Relaxed crystal structures

Y5U2O12 (P1), relaxed in r2SCAN+U:
{"group": "P1", "cell": {"a": 6.549, "b": 6.555, "c": 6.614, "alpha": 99.23, "beta": 99.57, "gamma": 99.02}, "sites": [["U", "1a", 0, 0, 0], ["U", "1a", 0.1417, 0.3113, 0.6068], ["Y", "1a", 0.6061, 0.1432, 0.3125], ["Y", "1a", 0.3177, 0.6125, 0.1483], ["Y", "1a", 0.8583, 0.6929, 0.3928], ["Y", "1a", 0.3964, 0.8581, 0.687], ["Y", "1a", 0.6909, 0.3956, 0.8694], ["O", "1a", 0.3146, 0.9497, 0.0847], ["O", "1a", 0.0753, 0.3167, 0.9568], ["O", "1a", 0.9414, 0.0759, 0.3177], ["O", "1a", 0.6841, 0.056, 0.9239], ["O", "1a", 0.9232, 0.6885, 0.0569], ["O", "1a", 0.0623, 0.9315, 0.6849], ["O", "1a", 0.4095, 0.5709, 0.8257], ["O", "1a", 0.832, 0.419, 0.5816], ["O", "1a", 0.5718, 0.8272, 0.421], ["O", "1a", 0.5901, 0.4336, 0.1837], ["O", "1a", 0.1786, 0.5844, 0.4305], ["O", "1a", 0.4282, 0.1862, 0.5867]]}

Ca4UO5 (I4/m), relaxed in r2SCAN+U:
{"group": "I4/m", "cell": {"a": 7.681, "c": 4.862}, "sites": [["U", "2a", 0, 0, 0], ["Ca", "8h", 0.1972, 0.4011, 0], ["O", "2b", 0, 0, 0.5], ["O", "8h", 0.3026, 0.102, 0]]}

Y3UO6 (R-3), relaxed in r2SCAN+U:
{"group": "R-3", "cell": {"a": 9.713, "c": 11.535}, "sites": [["U", "3a", 0, 0, 0], ["U", "3b", 0, 0, 0.5], ["Y", "18f", 0.0372, 0.2641, 0.2117], ["O", "18f", 0.0246, 0.2261, 0.4023], ["O", "18f", 0.1893, 0.1611, 0.1363]]}
